Relaxed surfaces of LiRu2O6 (P42/mnm)

Miller indices refer to the conventional cell with roughly a = 4.6 Å, c = 8.8 Å. A slab's termination, or an adsorbate's site, needn't be the most stable one. Unless it was free, the lattice is the bulk crystal's, which may come from another functional.

A (101) slab (6 Li, 36 O and 12 Ru atoms), relaxed in r2SCAN:
54
Lattice="4.6032 0 0 0 9.9487 0 0 0 25.7494" pbc="T T F"
O 1.897 0.892 6.289
O 0.404 5.867 6.289
O 3.521 3.605 7.292
O 3.384 8.58 7.292
Ru 4.489 4.973 7.622
Ru 2.415 9.947 7.622
O 1.31 4.573 8.642
O 0.992 9.548 8.642
O 3.321 1.107 8.731
O 3.584 6.081 8.731
Li 2.368 2.817 8.975
Li 4.537 7.791 8.975
O 0.86 2.17 10.078
O 1.441 7.144 10.078
Ru 0.006 0.455 10.185
Ru 2.295 5.429 10.185
O 3.332 3.854 10.278
O 3.573 8.828 10.278
O 1.003 4.761 11.351
O 1.299 9.735 11.351
O 3.732 1.428 11.53
Ru 0.018 3.152 11.542
O 3.173 6.402 11.53
Ru 2.284 8.126 11.542
O 1.326 2.523 12.79
O 0.976 7.497 12.79
Li 2.303 0.718 12.875
Li 4.602 5.693 12.875
O 3.628 3.887 12.962
O 3.276 8.861 12.962
O 0.871 0.008 14.221
Ru 2.319 3.258 14.209
O 1.431 4.982 14.221
Ru 4.586 8.232 14.209
O 3.303 1.648 14.401
O 3.602 6.623 14.401
O 1.029 2.557 15.472
O 1.272 7.531 15.472
Ru 4.596 0.981 15.566
Ru 2.309 5.955 15.566
O 3.161 4.239 15.673
O 3.743 9.213 15.673
Li 0.067 3.595 16.775
Li 2.235 8.57 16.775
O 1.281 0.329 17.021
O 1.02 5.303 17.021
O 3.61 1.834 17.111
O 3.295 6.808 17.111
Ru 2.186 1.436 18.131
Ru 0.116 6.41 18.131
O 1.217 2.805 18.458
O 1.085 7.779 18.458
O 2.702 0.543 19.465
O 4.203 5.518 19.465

A (100) slab (6 Li, 36 O and 12 Ru atoms), relaxed in r2SCAN:
54
Lattice="4.6032 0 0 0 8.8196 0 0 0 27.8577" pbc="T T F"
O 0.385 1.89 6.914
O 0.385 6.93 6.914
O 0.948 4.41 7.318
Ru 0.127 2.945 8.222
Ru 0.127 5.874 8.222
Li 4.527 -0.001 8.343
O 3.522 4.41 8.533
O 3.611 1.588 9.032
O 3.611 7.231 9.033
O 1.352 2.899 9.52
O 1.352 5.921 9.521
O 1.506 0 9.62
Ru 2.374 1.501 10.484
Ru 2.374 7.319 10.485
Li 2.364 4.41 10.59
O 3.233 0 11.282
O 3.363 2.846 11.368
O 3.362 5.974 11.368
O 1.054 1.578 11.842
O 1.054 7.241 11.842
O 0.922 4.41 11.959
Li 0.066 0 12.802
Ru 0.067 2.893 12.783
Ru 0.067 5.926 12.783
O 3.805 4.41 13.585
O 3.665 1.568 13.694
O 3.665 7.251 13.695
O 1.363 2.841 14.163
O 1.363 5.978 14.163
O 1.504 0 14.273
Ru 2.369 1.516 15.075
Li 2.368 4.41 15.056
Ru 2.369 7.303 15.075
O 3.224 0 15.898
O 3.356 2.831 16.015
O 3.356 5.988 16.015
O 1.061 1.564 16.49
O 1.061 7.256 16.49
O 0.932 4.41 16.576
Li 0.062 0 17.267
Ru 0.072 2.909 17.373
Ru 0.073 5.91 17.374
O 3.807 4.41 18.238
O 3.653 1.511 18.337
O 3.653 7.308 18.337
O 1.31 2.821 18.825
O 1.31 5.998 18.826
O 1.221 0 19.325
Li 2.225 4.409 19.515
Ru 2.428 1.464 19.636
Ru 2.428 7.355 19.636
O 3.249 0 20.54
O 2.686 2.52 20.944
O 2.687 6.3 20.944

A (213) slab (14 Li, 84 O and 28 Ru atoms), relaxed in r2SCAN:
126
Lattice="10.2931 0 0 -2.0586 10.767 0 0 0 25.6372" pbc="T T F"
O 8.475 1.292 6.315
O 5.97 6.375 6.598
O 0.897 2.112 6.701
O 0.612 9.365 6.702
O -1.237 7.041 7.342
O 3.436 8.121 7.602
Ru 7.211 6.594 7.697
O 0.461 4.755 7.788
O 7.814 4.765 7.76
Ru 8.171 1.123 7.937
Ru 1.208 3.235 7.923
Ru -0.049 8.365 7.879
Li 3.152 10.214 7.872
O 4.68 1.448 7.966
Li 4.298 4.924 7.96
O 2.97 3.404 8.061
O 7.007 8.408 8.072
O 5.068 10.405 8.223
O 9.424 0.129 8.834
O 5.518 3.759 8.847
O 1.136 7.356 8.787
O 7.679 2.257 9.202
O -0.724 9.32 9.246
O 3.438 5.927 9.285
Ru 3.112 7.834 9.309
Ru 4.223 2.257 9.413
O 6.797 6.096 9.424
O 0.607 2.506 9.454
Ru 7.238 4.16 9.456
Ru 6.224 9.371 9.523
Li 0.086 5.89 9.624
Li 1.019 0.582 9.659
O 2.58 9.612 9.652
O 4.889 8.111 9.891
O 2.979 0.929 10.002
O 9.043 4.406 10.036
O 5.278 1.32 10.633
O 3.609 3.475 10.64
O 1.312 4.83 10.634
O 7.435 8.559 10.671
O 5.584 10.476 10.956
Ru 3.097 5.333 11.096
O -0.662 7.014 11.081
Li 7.217 1.755 11.2
Ru 0.01 3.561 11.166
O 6.742 3.758 11.236
O 2.673 7.138 11.183
Li 6.152 7.076 11.18
Ru -1.045 8.88 11.194
Ru 2.02 10.629 11.23
O -1.478 10.708 11.43
O 4.897 5.575 11.643
O 0.75 9.285 11.582
O 9.189 2.08 11.67
O 1.155 2.488 12.269
O 3.335 9.773 12.25
O 7.466 6.021 12.358
O -0.567 4.578 12.614
O 3.497 0.865 12.732
O 5.511 8.229 12.706
Li 3.08 2.88 12.826
Ru 6.155 4.704 12.775
Li 2.052 8.262 12.823
Ru 5.147 10.132 12.754
Ru 0.007 1.052 12.872
O 2.665 4.891 12.915
Ru -1.043 6.391 12.893
O -1.407 8.294 12.941
O 6.729 1.179 13.033
O 6.93 10.503 13.289
O 5.007 3.268 13.378
O 0.768 6.75 13.397
O 1.265 0.182 14.004
O 7.266 3.676 13.977
O 3.353 7.238 14.065
O 5.582 5.815 14.218
O 9.713 1.999 14.411
Li 9.238 4.002 14.447
Ru 2.083 5.895 14.417
Ru 6.152 2.195 14.481
Ru 5.148 7.643 14.453
O 1.431 9.386 14.464
Li 8.244 9.447 14.467
Ru 3.065 0.424 14.551
O 4.765 9.51 14.566
O 8.813 6.048 14.691
O 4.85 0.926 15.013
O 2.553 2.281 15.006
O 0.884 4.437 15.014
O 6.962 7.964 14.976
O 7.412 1.35 15.611
O 3.183 4.827 15.645
O -0.786 8.412 15.756
Li 5.143 5.174 15.988
O 1.524 6.912 15.995
Li 4.017 10.633 16.023
Ru 8.172 7.152 16.125
Ru 9.217 1.596 16.191
O 5.556 3.251 16.193
Ru 1.939 3.499 16.234
O 7.6 10.428 16.223
Ru 0.991 8.689 16.338
O 8.776 3.499 16.445
O 4.827 7.203 16.401
O 0.666 10.597 16.362
O 0.645 1.997 16.799
O 7.031 5.627 16.813
O 2.967 9.168 16.86
O -0.965 6.118 17.425
O 3.192 2.352 17.585
O 7.389 8.115 17.575
Li 1.864 0.833 17.687
Ru 4.954 2.521 17.724
O 1.482 4.308 17.681
Ru 8.284 4.634 17.711
Li 0.952 6.31 17.775
Ru 4.153 8.158 17.768
O 5.701 1.001 17.859
O 8.641 0.992 17.887
O 0.668 8.402 18.045
Ru 7.185 9.93 17.95
O 5.34 9.483 18.306
O 5.264 3.644 18.947
O 3.492 7.159 18.945
O -1.866 10.149 19.048
O 7.98 4.464 19.332

A (201) slab (10 Li, 60 O and 20 Ru atoms), relaxed in r2SCAN:
90
Lattice="4.6032 0 0 0 18.23 0 0 0 27.7406" pbc="T T F"
O 0.389 1.113 6.981
O 3.099 15.153 8.019
O 0.956 3.393 8.06
Li 4.418 16.883 8.213
O 0.429 5.932 8.416
Ru 0.122 1.738 8.533
O 3.585 0.221 8.947
O 3.522 3.066 9.22
O 0.247 9.492 9.22
O 1.462 16.809 9.174
Ru 0.148 4.534 9.353
Ru 2.436 15.131 9.597
O 1.328 1.372 9.814
Li 4.569 7.286 10.116
O 3.315 13.552 10.094
O 0.857 11.841 10.227
Ru 2.354 18.039 10.358
O 3.635 5.588 10.513
O 1.367 4.2 10.615
O 0.991 14.633 10.576
O 3.329 16.327 10.672
Ru 0.158 10.138 10.8
Li 2.348 2.512 11.282
O 3.745 8.593 11.308
Ru 0.025 13.089 11.316
O 1.557 6.971 11.398
O 3.384 0.846 11.551
O 3.682 11.363 11.689
O 1.073 17.707 11.704
Ru 2.367 5.298 11.919
O 1.515 9.798 11.904
Li 0.052 15.93 12.221
O 3.335 3.787 12.469
O 0.922 2.177 12.604
Ru 2.424 8.197 12.612
O 3.68 14.15 12.594
O 1.362 12.876 12.652
Ru 0.063 0.489 12.959
O 3.214 6.534 13.098
O 1.023 4.924 13.21
Li 2.401 11.077 13.278
O 3.655 17.195 13.439
O 1.5 15.558 13.567
Ru 0.057 3.393 13.81
O 1.018 7.994 13.876
O 3.32 9.276 13.854
Ru 2.359 13.877 13.921
O 3.801 1.712 14.165
O 1.354 0.075 14.293
Li 0.099 6.193 14.453
O 3.325 12.346 14.521
O 0.912 10.736 14.633
Ru 2.365 16.782 14.773
O 1.379 3.12 15.137
O 3.664 4.394 15.079
Ru 0.122 9.073 15.118
O 3.224 15.092 15.128
O 1.034 13.483 15.262
Li 2.354 1.34 15.509
O 3.817 7.472 15.827
Ru 0.066 11.971 15.813
O 1.381 5.907 16.042
O 3.375 17.793 16.027
O 1.083 16.424 16.181
O 3.858 10.299 16.333
Ru 2.327 4.182 16.415
O 1.444 8.678 16.422
Li 0.047 14.758 16.45
Ru 2.46 7.133 16.931
O 1.026 0.943 17.059
O 3.668 13.071 17.115
O 3.291 2.638 17.158
O 1.333 11.682 17.219
Ru 0.052 17.461 17.374
O 3.159 5.43 17.504
O 1.012 3.72 17.637
Li 2.269 9.984 17.614
O 3.629 15.897 17.918
Ru 0.135 2.14 18.135
Ru 2.45 12.735 18.379
O 2.546 7.778 18.512
O 1.221 14.204 18.512
O 3.764 0.461 18.557
O 1.283 17.049 18.785
Ru 2.424 15.532 19.2
O 2.737 11.337 19.313
Li 2.117 0.389 19.516
O 0.799 2.119 19.711
O 3.256 13.876 19.673
O 2.692 16.157 20.751
